Relaxed point defects in ZnIn2GeN4 (Pmn21)

Each is one defect in a periodic cell, named by the atoms that it adds and removes. Nearby atoms may have rearranged, and its site needn't be the most stable one. Unless it was free, the lattice is the bulk crystal's, which may come from another functional.

One N vacancy (Ge8In16N31Zn8), relaxed in r2SCAN:
63
Lattice="-6.7436 -5.8126 5.4572 6.7436 5.8126 5.4572 -26.9743 -11.6251 0" pbc="T T T"
N -22.033 -9.785 0.574
N -8.524 -3.954 0.581
Ge -26.974 -12.61 2.704
In -21.953 -9.755 2.736
Ge -13.487 -6.779 2.733
Zn -16.864 -6.733 2.729
In -11.806 -3.95 2.709
Zn -3.36 -0.905 2.731
In -8.436 -3.904 2.775
In 1.475 1.85 2.756
N -28.553 -13.48 3.279
N -21.808 -7.665 3.281
N -18.654 -7.665 3.281
N -15.067 -7.642 3.287
N -8.321 -1.82 3.316
N -5.166 -1.82 3.316
N -13.487 -5.053 3.425
N -23.713 -10.664 3.574
N -10.117 -4.886 3.603
In -28.673 -13.525 5.444
In -25.276 -13.525 5.444
Ge -23.633 -10.653 5.438
Zn -20.231 -10.713 5.447
In -21.942 -7.703 5.444
In -18.519 -7.703 5.444
In -15.18 -7.675 5.446
In -11.794 -7.675 5.446
Zn -6.744 -4.914 5.438
Ge -3.341 0.972 5.438
Zn -13.487 -4.894 5.47
Ge -16.865 -4.836 5.468
Ge -10.109 -4.836 5.468
In -8.441 -1.883 5.489
In -5.046 -1.883 5.489
Zn 0 0.972 5.765
N -22.055 -9.791 5.996
N -18.406 -9.791 5.996
N -11.685 -3.973 6.031
N -8.529 -3.979 6.032
N -4.958 -3.979 6.032
N 1.781 1.858 6.039
N -23.62 -12.37 6.143
N -3.355 -0.745 6.143
N -16.858 -6.563 6.154
N -10.117 -6.563 6.154
N -26.974 -12.567 6.307
N -20.231 -6.78 6.295
N -13.487 -6.746 6.331
N -6.744 -0.919 6.329
Ge -26.974 -12.623 8.183
In -21.911 -9.762 8.166
Ge -13.487 -6.779 8.192
Zn -16.87 -6.717 8.189
In -8.219 -3.962 8.213
In -11.765 -3.942 8.194
Zn -3.367 -0.92 8.186
In 1.692 1.909 8.232
N -18.652 -7.668 8.737
N -5.164 -1.83 8.744
N 0 0.744 8.847
N -13.487 -5.045 8.868
N -10.005 -4.852 9.031
N -23.601 -10.698 9.06
